Relaxed surfaces of HfTi3C2 (P-3m1)

Miller indices refer to the conventional cell with roughly a = 6.2 Å, c = 5.1 Å. A slab's termination, or an adsorbate's site, needn't be the most stable one. Unless it was free, the lattice is the bulk crystal's, which may come from another functional.

A (0001) slab (8 C, 4 Hf and 12 Ti atoms), relaxed in r2SCAN:
24
Lattice="6.2274 0 0 -3.1137 5.3931 0 0 0 22.6751" pbc="T T F"
Hf 0 3.595 7.5
Ti 1.539 0.889 7.735
Ti 4.688 0.889 7.735
Ti 3.114 3.615 7.735
C 0 0 8.837
C 3.114 0.001 8.792
C 1.558 2.696 8.792
C 4.669 2.696 8.792
Ti 0 1.801 9.98
Ti -1.554 4.493 9.98
Ti 1.554 4.493 9.98
Hf 3.114 1.798 10.149
Hf 0 3.595 12.527
Ti 1.56 0.9 12.695
Ti 4.668 0.9 12.695
Ti 3.114 3.592 12.695
C 0 0 13.838
C -1.556 2.697 13.883
C 1.556 2.697 13.883
C 0 5.392 13.883
Ti 0 1.778 14.94
Ti -1.574 4.504 14.94
Ti 1.574 4.504 14.94
Hf 3.114 1.798 15.175

A (0001) slab with CO added as an adsorbate (9 C, 4 Hf, 1 O and 12 Ti atoms), relaxed in r2SCAN with the first 12 atoms held:
26
Lattice="6.2274 0 0 -3.1137 5.3931 0 0 0 22.6751" pbc="T T F"
Hf 0 3.595 6.25
Ti 1.539 0.889 6.485
Ti 4.688 0.889 6.485
Ti 3.114 3.615 6.485
C 3.114 0.001 7.542
C 1.558 2.696 7.542
C 4.669 2.696 7.542
C 0 0 7.587
Ti 0 1.801 8.73
Ti -1.554 4.493 8.73
Ti 1.554 4.493 8.73
Hf 3.114 1.798 8.899
Hf 0.046 3.582 11.231
Ti 1.585 0.843 11.452
Ti 4.742 0.872 11.469
Ti 3.188 3.62 11.452
C 1.622 2.673 12.504
C 3.174 0.005 12.603
C -1.519 2.663 12.603
C -3.048 5.37 12.657
Ti 0.055 1.83 13.724
Ti 1.568 4.452 13.724
Ti -1.346 4.387 13.777
Hf 3.075 1.835 13.891
C 0.094 3.556 14.948
O 1.249 2.89 15.195

A (0001) slab with CO added as an adsorbate (9 C, 4 Hf, 1 O and 12 Ti atoms), relaxed in r2SCAN with the first 12 atoms held:
26
Lattice="6.2274 0 0 -3.1137 5.3931 0 0 0 22.6751" pbc="T T F"
Hf 0 3.595 6.25
Ti 1.539 0.889 6.485
Ti 4.688 0.889 6.485
Ti 3.114 3.615 6.485
C 3.114 0.001 7.542
C 1.558 2.696 7.542
C 4.669 2.696 7.542
C 0 0 7.587
Ti 0 1.801 8.73
Ti -1.554 4.493 8.73
Ti 1.554 4.493 8.73
Hf 3.114 1.798 8.899
Hf -0.019 3.591 11.337
Ti 1.548 0.901 11.407
Ti 4.622 0.904 11.43
Ti 3.088 3.56 11.43
C 6.216 0.001 12.394
C 3.094 0.001 12.67
C 1.541 2.69 12.67
C 4.607 2.667 12.665
Ti -0.038 1.72 13.673
Ti -1.649 4.51 13.673
Ti 1.706 4.587 13.732
Hf 2.993 1.735 13.924
C 3.086 5.384 14.976
O 1.159 0.676 15.09

A (0001) slab with CO added as an adsorbate (9 C, 4 Hf, 1 O and 12 Ti atoms), relaxed in r2SCAN with the first 12 atoms held:
26
Lattice="6.2274 0 0 -3.1137 5.3931 0 0 0 22.6751" pbc="T T F"
Hf 0 3.595 6.25
Ti 1.539 0.889 6.485
Ti 4.688 0.889 6.485
Ti 3.114 3.615 6.485
C 3.114 0.001 7.542
C 1.558 2.696 7.542
C 4.669 2.696 7.542
C 0 0 7.587
Ti 0 1.801 8.73
Ti -1.554 4.493 8.73
Ti 1.554 4.493 8.73
Hf 3.114 1.798 8.899
Hf 0.103 3.548 11.324
Ti 1.7 0.876 11.442
Ti 4.76 0.859 11.403
Ti 3.216 3.5 11.441
C -3.007 5.343 12.452
C -1.449 2.664 12.648
C 0.093 5.334 12.647
C 1.677 2.64 12.651
Ti 0.104 1.688 13.703
Ti -1.6 4.531 13.716
Ti 1.715 4.478 13.702
Hf 3.35 1.673 13.965
C 4.988 0.728 15.019
O 6.159 0.051 15.118

A (0001) slab with H added as an adsorbate (8 C, 1 H, 4 Hf and 12 Ti atoms), relaxed in r2SCAN with the first 12 atoms held:
25
Lattice="6.2274 0 0 -3.1137 5.3931 0 0 0 22.6751" pbc="T T F"
Hf 0 3.595 6.25
Ti 1.539 0.889 6.485
Ti 4.688 0.889 6.485
Ti 3.114 3.615 6.485
C 3.114 0.001 7.542
C 1.558 2.696 7.542
C 4.669 2.696 7.542
C 0 0 7.587
Ti 0 1.801 8.73
Ti -1.554 4.493 8.73
Ti 1.554 4.493 8.73
Hf 3.114 1.798 8.899
Hf -0.018 3.585 11.282
Ti 1.548 0.894 11.431
Ti 4.653 0.902 11.445
Ti 3.108 3.578 11.445
C 1.541 2.688 12.634
C 4.662 2.692 12.636
C -0.016 5.384 12.634
C 3.097 5.383 12.576
Ti -0.002 1.752 13.695
Ti -1.598 4.515 13.695
Ti 1.562 4.497 13.673
Hf 3.093 1.786 13.917
H 1.425 0.822 14.765

A (0001) slab with H added as an adsorbate (8 C, 1 H, 4 Hf and 12 Ti atoms), relaxed in r2SCAN with the first 12 atoms held:
25
Lattice="6.2274 0 0 -3.1137 5.3931 0 0 0 22.6751" pbc="T T F"
Hf 0 3.595 6.25
Ti 1.539 0.889 6.485
Ti 4.688 0.889 6.485
Ti 3.114 3.615 6.485
C 3.114 0.001 7.542
C 1.558 2.696 7.542
C 4.669 2.696 7.542
C 0 0 7.587
Ti 0 1.801 8.73
Ti -1.554 4.493 8.73
Ti 1.554 4.493 8.73
Hf 3.114 1.798 8.899
Hf 0 3.595 11.258
Ti 1.541 0.89 11.445
Ti 4.687 0.89 11.445
Ti 3.114 3.614 11.445
C 0 0 12.625
C 3.114 0.008 12.61
C 1.564 2.692 12.61
C 4.663 2.692 12.61
Ti 0 1.833 13.698
Ti -1.526 4.476 13.698
Ti 1.526 4.476 13.698
Hf 3.114 1.798 13.885
H 0 3.595 14.675

A (0001) slab with O added as an adsorbate (8 C, 4 Hf, 1 O and 12 Ti atoms), relaxed in r2SCAN with the first 12 atoms held:
25
Lattice="6.2274 0 0 -3.1137 5.3931 0 0 0 22.6751" pbc="T T F"
Hf 0 3.595 6.25
Ti 1.539 0.889 6.485
Ti 4.688 0.889 6.485
Ti 3.114 3.615 6.485
C 3.114 0.001 7.542
C 1.558 2.696 7.542
C 4.669 2.696 7.542
C 0 0 7.587
Ti 0 1.801 8.73
Ti -1.554 4.493 8.73
Ti 1.554 4.493 8.73
Hf 3.114 1.798 8.899
Hf 0 3.54 11.298
Ti 3.114 3.52 11.388
Ti 1.589 0.814 11.458
Ti 4.639 0.814 11.458
C 1.568 2.627 12.608
C 4.659 2.627 12.608
C 3.114 5.314 12.564
C 0 5.316 12.652
Ti 0 1.712 13.652
Ti -1.662 4.395 13.773
Ti 1.662 4.395 13.773
Hf 3.114 1.777 13.976
O 3.114 3.651 14.885

A (0001) slab with O added as an adsorbate (8 C, 4 Hf, 1 O and 12 Ti atoms), relaxed in r2SCAN with the first 12 atoms held:
25
Lattice="6.2274 0 0 -3.1137 5.3931 0 0 0 22.6751" pbc="T T F"
Hf 0 3.595 6.25
Ti 1.539 0.889 6.485
Ti 4.688 0.889 6.485
Ti 3.114 3.615 6.485
C 3.114 0.001 7.542
C 1.558 2.696 7.542
C 4.669 2.696 7.542
C 0 0 7.587
Ti 0 1.801 8.73
Ti -1.554 4.493 8.73
Ti 1.554 4.493 8.73
Hf 3.114 1.798 8.899
Hf 0 3.595 11.237
Ti 1.522 0.879 11.462
Ti 4.705 0.879 11.462
Ti 3.114 3.635 11.462
C 3.114 0.001 12.591
C 1.558 2.696 12.591
C 4.67 2.696 12.591
C 0 0 12.661
Hf 3.114 1.798 13.846
Ti 0 1.913 13.786
Ti -1.457 4.436 13.786
Ti 1.457 4.436 13.786
O 0 3.595 14.815

A (10-10) slab (8 C, 4 Hf and 12 Ti atoms), relaxed in r2SCAN with the first 8 atoms held:
24
Lattice="5.0397 0 0 0 6.2274 0 0 0 24.8879" pbc="T T F"
C 0 1.557 11.096
C 0 4.671 11.096
Hf 1.318 0 11.995
Ti 1.139 3.114 11.994
Ti 3.901 1.556 12.893
Ti 3.901 4.672 12.893
C 0 0 13.793
C 0 3.114 13.793
Ti 3.794 1.538 7.781
Ti 3.794 4.69 7.781
C 4.986 0 8.333
C 4.97 3.114 8.293
Ti 1.101 1.574 9.26
Ti 1.101 4.653 9.26
Ti 3.875 0 10.215
Hf 3.678 3.114 10.227
Ti 1.154 1.557 14.693
Ti 1.154 4.67 14.693
Ti 3.866 3.114 15.548
Hf 3.686 0 15.578
C 4.993 1.568 16.559
C 4.993 4.659 16.559
Ti 1.073 0 17.144
Hf 1.268 3.114 17.183

A (10-12) slab (20 C, 10 Hf and 30 Ti atoms), relaxed in r2SCAN:
60
Lattice="6.2274 0 0 0 11.9054 0 0 0 26.4147" pbc="T T F"
Ti 1.566 10.647 8.064
Ti 4.689 10.688 8.063
Hf 0.215 3.99 8.514
Ti 3.209 4.22 8.484
C 0.019 0.034 8.607
C 3.138 0.047 8.575
Hf 0.002 8.026 8.973
Ti 1.566 1.288 9.226
Ti 3.111 8.133 9.169
Ti 4.721 1.306 9.35
C 4.698 3.475 9.604
C 1.559 9.43 9.724
C 4.671 9.433 9.718
Ti 1.563 5.723 10.341
Ti 4.671 5.657 10.338
Ti 0.002 10.75 10.453
Hf 3.116 10.849 10.593
C 6.214 7.028 10.929
C 3.119 7.031 10.96
Hf 3.051 3.217 11.235
Ti 6.158 3.296 11.38
Ti 1.546 8.331 11.576
Ti 4.668 8.332 11.56
C 1.516 4.593 12.123
C 4.622 4.599 12.155
Ti 1.5 0.85 12.525
Ti 4.621 0.841 12.532
Ti 3.081 5.904 12.769
Hf 6.201 5.974 12.916
C 3.068 2.133 13.207
C 6.167 2.133 13.207
Hf 6.201 10.198 13.498
Ti 3.081 10.268 13.645
Ti 1.5 3.417 13.889
Ti 4.621 3.426 13.883
C 1.516 11.58 14.292
C 4.622 11.573 14.259
Ti 1.546 7.841 14.838
Ti 4.668 7.84 14.855
Ti 6.158 0.971 15.034
Hf 3.051 1.049 15.18
C 3.119 9.141 15.455
C 6.214 9.144 15.486
Hf 3.116 5.323 15.822
Ti 0.002 5.422 15.962
Ti 1.563 10.449 16.074
Ti 4.671 10.515 16.077
C 1.559 6.742 16.691
C 4.671 6.739 16.696
C 4.698 0.792 16.811
Ti 4.721 2.961 17.065
Ti 1.566 2.978 17.189
Ti 3.111 8.039 17.246
Hf 0.002 8.146 17.442
C 0.019 4.232 17.808
C 3.138 4.22 17.839
Ti 3.209 0.047 17.931
Hf 0.215 0.277 17.9
Ti 1.566 5.525 18.351
Ti 4.689 5.484 18.352

A (21-31) slab (24 C, 12 Hf and 36 Ti atoms), relaxed in r2SCAN with the first 27 atoms held:
72
Lattice="8.0111 0 0 -3.9204 11.1805 0 0 0 25.6856" pbc="T T F"
Ti 0.495 2.068 10.626
Ti -1.467 7.657 10.627
Hf 0.079 5.117 11.279
Ti -1.993 10.83 11.347
C 2.42 1.716 11.458
C 0.46 7.306 11.458
Ti 2.913 3.783 11.57
Hf 0.841 9.495 11.638
Ti 4.346 1.364 12.291
Ti 2.387 6.955 12.29
C 4.841 3.432 12.403
C 2.881 9.022 12.403
Ti 5.335 5.5 12.515
Ti 3.374 11.088 12.517
Ti 6.768 3.081 13.237
Hf 4.92 8.549 13.169
C -0.75 5.147 13.348
C -2.71 10.738 13.348
Hf 1.591 1.746 13.527
Ti -0.257 7.214 13.459
Ti 1.176 4.795 14.181
Ti -0.783 10.387 14.18
C 3.631 1.273 14.293
C 1.67 6.863 14.293
Ti 4.124 3.339 14.406
Ti 2.165 8.931 14.405
Hf 5.67 0.8 15.059
Ti 4.458 4.212 7.636
Hf 2.516 9.587 7.589
C 6.872 0.407 7.777
C 4.908 6.097 7.757
Hf -0.871 2.511 7.992
Ti -2.736 8.066 8.04
Ti 0.741 0.063 8.567
C 1.205 2.161 8.588
Ti -1.241 5.68 8.561
C -0.769 7.758 8.607
Ti 1.627 4.146 8.896
Ti -0.38 9.735 8.896
Hf 3.236 1.696 9.406
C 3.596 3.897 9.487
Ti 1.15 7.405 9.502
C 1.614 9.51 9.511
Ti 6.12 0.409 9.772
Hf 4.012 6.111 9.814
Ti 5.541 3.515 10.355
Ti 3.582 9.105 10.366
C 6.054 5.576 10.533
C -3.907 11.172 10.541
Ti 3.619 6.502 15.103
C 6.031 3 15.208
C 4.08 8.591 15.222
Hf -1.589 5.191 15.432
Ti -3.413 10.67 15.377
Ti -0.059 2.602 15.998
Ti -2.013 8.19 16.027
C -1.471 10.275 16.234
Ti 2.965 1.179 16.262
C 0.481 4.683 16.265
Ti 0.978 6.787 16.259
Hf 2.563 4.32 16.869
Ti 0.502 9.981 16.851
C 4.871 0.789 17.176
Ti 5.291 2.869 17.171
C 2.904 6.436 17.165
Hf 3.239 8.645 17.258
Ti 6.874 0.578 17.747
Ti 4.882 6.232 17.756
C -0.837 2.588 17.955
C -2.744 8.215 17.998
Ti -0.436 4.498 18.062
Ti -2.343 10.126 18.071

A (22-41) slab (28 C, 14 Hf and 42 Ti atoms), relaxed in r2SCAN:
84
Lattice="10.7861 0 0 5.3931 10.5493 0 0 0 24.7027" pbc="T T F"
Ti 11.927 5.215 7.645
Hf 14.481 10.347 7.59
Ti 6.416 5.09 7.685
Ti 9.161 10.387 7.694
C 8.059 6.12 7.937
C 5.391 0.861 8.018
C 10.807 0.854 7.977
C 13.572 6.205 7.98
Ti 6.938 2.084 8.394
Hf 1.634 2.177 8.363
Ti 9.656 7.285 8.365
Ti 4.356 7.372 8.459
Hf 8.988 4.436 9.003
Ti 3.588 4.656 9.103
Ti 6.283 9.891 9.087
Ti 11.693 9.927 9.141
C 2.713 0.49 9.293
C 8.09 0.551 9.31
C 5.402 5.782 9.324
C 10.79 5.769 9.264
Ti 7.238 6.841 9.747
Ti 4.51 1.589 9.81
Ti 9.948 1.578 9.808
Hf 12.595 7.037 9.834
Ti 6.275 4.193 10.496
Ti 11.676 4.189 10.479
Hf 8.994 9.287 10.462
Ti 14.361 9.475 10.487
C 5.403 0.014 10.906
C 8.106 5.255 10.856
C 13.476 5.279 10.888
C 5.411 10.542 10.877
Ti 9.896 6.363 11.145
Ti 1.831 1.1 11.168
Ti 4.508 6.38 11.185
Hf 7.219 1.295 11.252
Hf 3.6 3.575 11.98
Ti 9.026 3.73 12.008
Ti 6.319 9.003 12.001
Ti 11.709 9.026 12.024
C 5.393 4.815 12.351
C 10.786 4.815 12.351
C 8.09 10.09 12.351
C 13.483 10.09 12.351
Ti 4.467 0.628 12.702
Ti 9.863 0.604 12.679
Ti 12.546 5.9 12.695
Hf 7.186 6.056 12.723
Ti 6.278 3.25 13.518
Hf 14.353 8.336 13.451
Ti 8.955 8.53 13.535
Ti 11.676 3.268 13.558
C 2.68 4.376 13.847
C 8.096 4.351 13.815
C 5.383 9.616 13.796
C 10.768 9.638 13.826
Ti 7.211 0.155 14.216
Hf 1.792 0.344 14.241
Ti 4.511 5.438 14.207
Ti 9.896 5.441 14.224
Hf 8.977 2.593 14.869
Ti 6.276 8.041 14.892
Ti 11.625 8.052 14.895
Ti 3.548 2.789 14.956
C 5.384 3.848 15.379
C 10.782 3.861 15.439
C 8.073 9.14 15.409
C 13.482 9.08 15.393
Ti 7.198 4.974 15.6
Ti 9.897 10.288 15.616
Ti 15.272 10.252 15.562
Hf 12.584 5.194 15.7
Ti 6.43 2.258 16.244
Ti 11.917 2.345 16.338
Hf 9.152 7.454 16.34
Ti 14.634 7.546 16.309
C 8 3.426 16.723
C 5.395 8.769 16.685
C 10.765 8.777 16.726
C 2.728 3.511 16.766
Ti 4.37 4.54 17.018
Ti 7.019 9.792 17.009
Ti 9.645 4.416 17.057
Hf 12.484 9.833 17.113

A (11-23) slab (28 C, 14 Hf and 42 Ti atoms), relaxed in r2SCAN with the first 36 atoms held:
84
Lattice="10.7861 0 0 5.3931 10.6138 0 0 0 26.6153" pbc="T T F"
Hf 7.191 8.499 11.141
Ti 6.293 3.221 11.197
Ti 11.686 3.223 11.196
C 5.393 5.133 11.459
C 10.786 5.133 11.459
Ti 4.494 7.045 11.722
Ti 9.887 7.043 11.723
Hf 3.595 1.767 11.778
Ti 8.987 1.852 11.935
C 2.697 3.763 12.199
C 8.09 3.763 12.199
Ti 7.192 5.674 12.462
Hf 12.584 5.759 12.619
Ti 0.899 0.481 12.675
Ti 6.293 0.483 12.674
C 5.393 2.393 12.938
C 10.786 2.393 12.938
Ti 4.494 4.303 13.202
Ti 9.887 4.305 13.2
Hf 14.381 9.641 13.257
Ti 8.987 9.726 13.414
C 2.697 1.023 13.677
C 8.09 1.023 13.677
Ti 1.799 2.934 13.94
Hf 7.191 3.019 14.097
Ti 6.293 8.357 14.152
Ti 11.686 8.355 14.154
C 5.393 10.266 14.416
C 10.786 10.266 14.416
Ti 4.494 1.565 14.679
Ti 9.887 1.563 14.68
Hf 8.988 6.901 14.735
Ti 3.594 6.985 14.892
C 8.09 8.896 15.155
C 13.483 8.896 15.155
Ti 7.192 0.193 15.419
Ti 14.562 10.029 7.651
Ti 6.29 8.647 8.316
Ti 11.779 8.762 8.311
C 5.432 10.477 8.547
C 11.006 10.484 8.58
Hf 14.398 7.289 8.822
Ti 8.936 7.377 9.046
C 8.051 9.268 9.196
C 13.546 9.332 9.263
Ti 1.665 0.474 9.546
Hf 7.204 0.719 9.602
Ti 6.301 5.972 9.75
Ti 11.677 6.008 9.76
C 10.773 7.906 9.921
C 5.399 7.839 9.981
Ti 9.881 9.844 10.107
Hf 8.965 4.465 10.31
Ti 15.335 9.769 10.345
Ti 3.581 4.601 10.485
C 8.098 6.473 10.689
C 13.486 6.486 10.684
Ti 12.619 8.431 11.005
Hf 1.773 0.3 15.539
Ti 6.237 5.557 15.632
Ti 11.654 5.655 15.597
C 5.375 7.535 15.925
C 10.765 7.578 15.958
Ti 9.887 9.45 16.116
Ti 15.266 9.459 16.099
Hf 3.503 4.138 16.177
Ti 8.955 4.216 16.27
C 8.048 6.147 16.64
C 13.449 6.196 16.639
Ti 7.152 8.01 16.851
Ti 6.369 2.885 16.991
Ti 11.646 2.935 17.021
Hf 12.599 8.214 17.042
C 10.762 4.786 17.309
C 5.341 4.657 17.417
Hf 9.041 1.439 17.542
Ti 4.472 6.6 17.627
Ti 9.849 6.609 17.613
C 8.043 3.32 18.089
C 2.554 3.539 18.131
Ti 12.559 5.375 18.293
Hf 7.212 5.331 18.477
Ti 9.804 3.934 18.91
Ti 4.204 4.099 19.013

A (01-12) slab (20 C, 10 Hf and 30 Ti atoms), relaxed in r2SCAN with the first 22 atoms held:
60
Lattice="6.2274 0 0 0 11.9054 0 0 0 26.9571" pbc="T T F"
Ti 3.114 9.131 11.466
Hf 0 9.206 11.628
Ti 1.558 2.466 12.066
Ti 4.669 2.466 12.066
C 1.557 4.576 12.337
C 4.671 4.576 12.337
Ti 1.556 6.687 12.608
Ti 4.672 6.687 12.608
Hf 3.114 11.852 13.046
Ti 0 0.021 13.208
C 0 2.133 13.479
C 3.114 2.133 13.479
Ti 0 4.245 13.749
Hf 3.114 4.32 13.911
Ti 1.556 9.486 14.349
Ti 4.672 9.486 14.349
C 1.557 11.596 14.62
C 4.671 11.596 14.62
Ti 1.558 1.801 14.891
Ti 4.669 1.801 14.891
Hf 0 6.966 15.329
Ti 3.114 7.041 15.491
Ti 1.556 0.28 7.531
Ti 4.671 0.28 7.531
C 1.504 2.136 7.814
C 4.724 2.136 7.814
Hf 3.114 9.701 8.489
Ti 0 9.786 8.703
C 3.114 0 8.889
C 0 11.877 8.887
Ti 0 2.142 9.037
Hf 3.114 2.3 9.126
Ti 1.573 7.372 9.813
Ti 4.655 7.372 9.813
C 1.56 9.446 10.036
C 4.668 9.446 10.036
Ti 1.569 11.557 10.352
Ti 4.658 11.557 10.352
Hf 0 4.809 10.805
Ti 3.114 4.892 10.993
C 0 6.992 11.133
C 3.114 7 11.171
C 0 9.172 15.833
C 3.114 9.173 15.797
Ti 3.114 11.292 15.977
Hf 0 11.361 16.16
Ti 1.577 4.595 16.554
Ti 4.651 4.595 16.554
C 1.557 6.734 16.939
C 4.671 6.734 16.939
Ti 1.576 8.804 17.148
Ti 4.651 8.804 17.148
Hf 3.114 2.062 17.54
Ti 0 2.234 17.555
C 0 4.258 17.906
C 3.114 4.231 17.966
Ti 0 6.273 18.274
Hf 3.114 6.369 18.472
Ti 1.529 3.878 19.248
Ti 4.698 3.878 19.248

A (31-40) slab (28 C, 14 Hf and 42 Ti atoms), relaxed in r2SCAN with the first 36 atoms held:
84
Lattice="5.0397 0 0 0 22.4531 0 0 0 27.2163" pbc="T T F"
Ti 1.139 2.159 11.488
Ti 1.139 13.386 11.491
C 0 6.909 11.739
C 0 18.135 11.739
Ti 3.901 0.431 11.987
Ti 3.901 11.658 11.989
Hf 1.318 5.181 12.237
Ti 1.139 16.407 12.238
C 0 9.931 12.487
C 0 21.158 12.487
Ti 3.901 3.456 12.736
Hf 3.722 14.681 12.736
Ti 1.139 8.204 12.984
Ti 1.139 19.431 12.986
C 0 1.727 13.235
C 0 12.954 13.235
Ti 3.901 6.476 13.483
Ti 3.901 17.703 13.485
Ti 1.139 -0.001 13.734
Hf 1.318 11.227 13.733
C 0 4.75 13.983
C 0 15.976 13.983
Ti 3.901 9.501 14.231
Hf 3.722 20.726 14.232
Ti 1.139 3.023 14.482
Ti 1.139 14.249 14.48
C 0 7.772 14.73
C 0 18.999 14.73
Ti 3.901 1.295 14.981
Ti 3.901 12.521 14.979
Ti 1.139 6.044 15.229
Hf 1.318 17.272 15.229
C 0 10.795 15.478
C 0 22.021 15.478
Hf 3.722 4.318 15.728
Ti 3.901 15.546 15.727
Ti 3.863 4.675 7.76
C 0.039 3.176 8.07
Ti 3.798 7.689 8.518
Ti 1.102 1.538 8.551
C 4.986 6.078 8.711
Ti 3.965 21.892 9.145
Ti 1.16 4.38 9.314
Ti 3.812 10.75 9.273
C 4.975 9.094 9.394
C 0.031 20.278 9.598
Hf 3.675 2.619 9.772
Ti 1.109 7.377 9.987
Ti 3.839 13.75 10.001
Ti 1.139 18.709 10.101
C 0.007 0.857 10.172
C 5.017 12.107 10.178
Ti 3.87 5.621 10.531
Ti 1.117 10.347 10.707
Ti 3.849 16.818 10.704
Hf 1.369 21.611 10.778
C 5 15.111 10.898
C 5.037 3.888 11.019
Hf 3.681 8.636 11.271
Ti 3.864 19.89 11.261
Ti 1.192 20.262 15.922
Ti 1.162 9.063 15.975
C 5.035 13.815 16.198
C 0.022 2.597 16.287
Ti 3.88 7.352 16.445
Ti 3.845 18.547 16.421
Hf 1.315 0.882 16.589
Ti 1.153 12.078 16.707
C 5.027 16.848 17.046
C 5.015 5.611 17.053
Ti 3.939 21.415 17.149
Ti 1.112 3.948 17.242
Hf 3.694 10.351 17.199
Ti 1.173 15.061 17.465
C 5.031 19.813 17.58
C 5.013 8.613 17.795
Ti 3.815 13.347 17.849
Hf 1.291 6.969 18.024
Ti 1.107 18.245 18.068
C 5.012 11.649 18.512
Ti 1.093 10.009 18.733
Hf 3.75 16.257 18.701
C 4.893 14.55 19.134
Hf 1.221 13.057 19.519

A (11-23) slab (28 C, 14 Hf and 42 Ti atoms), relaxed in r2SCAN with the first 35 atoms held:
84
Lattice="10.7861 0 0 5.3931 10.6138 0 0 0 26.7725" pbc="T T F"
C 8.09 6.503 11.46
C 13.483 6.503 11.46
Ti 12.585 8.414 11.723
Ti 6.293 3.221 11.936
Ti 11.686 3.223 11.935
Hf 7.191 8.499 11.88
C 5.393 5.133 12.199
C 10.786 5.133 12.199
Hf 3.595 1.767 12.518
Ti 4.494 7.045 12.462
Ti 9.887 7.043 12.463
Ti 8.987 1.852 12.675
C 2.697 3.763 12.938
C 8.09 3.763 12.938
Ti 7.192 5.674 13.202
Ti 0.899 0.481 13.415
Ti 6.293 0.483 13.414
Hf 12.584 5.759 13.359
C 5.393 2.393 13.678
C 10.786 2.393 13.678
Ti 4.494 4.303 13.941
Ti 9.887 4.305 13.94
Hf 14.381 9.641 13.996
Ti 8.987 9.726 14.154
C 2.697 1.023 14.417
C 8.09 1.023 14.417
Ti 1.799 2.934 14.68
Hf 7.191 3.019 14.837
Ti 6.293 8.357 14.892
Ti 11.686 8.355 14.893
C 5.393 10.266 15.156
C 10.786 10.266 15.156
Ti 4.494 1.565 15.419
Ti 9.887 1.563 15.42
Hf 8.988 6.901 15.475
Ti 1.027 0.72 7.641
Ti 6.553 0.713 7.62
Hf 8.971 9.964 8.137
Ti 14.374 10.045 8.331
C 2.678 1.29 8.5
C 8.197 1.293 8.516
Ti 6.303 8.792 9.001
Ti 11.715 8.821 8.994
C 5.414 0.143 9.195
C 10.815 0.07 9.271
Ti 4.281 1.893 9.569
Ti 9.825 1.851 9.605
Hf 14.401 7.251 9.589
Ti 9.025 7.372 9.774
C 8.12 9.23 9.981
C 13.509 9.23 10.002
Ti 1.86 0.551 10.319
Hf 7.242 0.652 10.455
Ti 6.276 5.952 10.501
Ti 11.673 5.965 10.496
C 5.411 7.839 10.685
C 10.811 7.861 10.696
Ti 9.936 9.83 10.983
Ti 15.321 9.801 11.012
Hf 8.99 4.495 11.089
Ti 3.621 4.574 11.25
Ti 3.554 6.944 15.624
C 13.474 8.917 15.928
C 8.077 8.931 15.953
Ti 7.204 0.188 16.13
Ti 6.226 5.628 16.247
Hf 1.819 0.319 16.305
Ti 11.659 5.634 16.286
C 5.374 7.529 16.608
C 10.784 7.559 16.641
Ti 15.27 9.399 16.844
Ti 9.881 9.428 16.855
Hf 3.687 4.132 16.961
Ti 9.214 4.237 17.013
C 8.087 6.025 17.347
C 13.462 6.061 17.399
Ti 7.181 7.948 17.616
Hf 12.584 8.097 17.803
C 5.361 4.852 18.06
C 10.776 4.9 18.08
Ti 4.531 6.699 18.293
Ti 9.9 6.719 18.295
Ti 12.399 5.432 19.001
Hf 7.068 5.363 19.065

A (02-21) slab (20 C, 10 Hf and 30 Ti atoms), relaxed in r2SCAN with the first 24 atoms held:
60
Lattice="6.2274 0 0 3.1137 11.4315 0 0 0 26.8879" pbc="T T F"
Ti 1.558 5.024 11.208
Ti 4.669 5.024 11.208
Ti 6.227 10.74 11.206
Hf 3.114 10.897 11.292
C 1.557 3.171 12.255
C 4.671 3.171 12.255
C 3.114 8.887 12.255
C 6.227 8.887 12.255
Hf 3.114 6.877 13.219
Ti 1.556 1.319 13.302
Ti 4.672 1.319 13.302
Ti 6.227 7.034 13.304
Ti 3.114 3.752 13.584
Ti 4.669 9.467 13.586
Ti 7.785 9.467 13.586
Hf 6.227 3.909 13.669
C 3.114 1.899 14.633
C 6.227 1.899 14.633
C 4.671 7.615 14.633
C 7.784 7.615 14.633
Hf 3.114 11.321 15.596
Ti 3.114 0.046 15.682
Ti 4.672 5.763 15.68
Ti 7.783 5.763 15.68
C 6.228 11.385 7.709
C 4.786 5.644 7.785
Hf 6.229 9.44 8.493
Ti 4.691 3.874 8.611
Ti 1.539 3.853 8.659
Ti 3.101 9.585 8.681
Ti 1.662 0.641 8.87
Ti 4.571 0.619 8.865
Ti 6.22 6.312 8.947
Hf 3.151 6.472 8.899
C 3.113 4.454 9.848
C 6.229 4.439 9.897
C 4.673 10.176 9.852
C 7.775 10.173 9.86
Hf 3.108 2.418 10.834
Ti 6.237 2.585 10.919
Ti 4.658 8.3 10.888
Ti 7.79 8.304 10.903
Ti 1.569 2.488 16.002
Ti 4.659 2.482 15.987
Ti 3.124 8.207 15.98
Hf 6.224 8.357 16.059
C 1.569 0.606 17.029
C 4.655 0.606 17.027
C 3.116 6.342 16.997
C 6.227 6.327 17.037
Ti 3.085 4.429 17.923
Hf 6.247 4.334 17.997
Ti 4.644 10.147 18.013
Ti 7.794 10.166 18.032
Ti 6.217 1.176 18.245
Ti 4.658 6.923 18.231
Ti 7.799 6.899 18.279
Hf 3.116 1.319 18.367
C 1.663 5.127 19.102
C 3.11 10.815 19.073
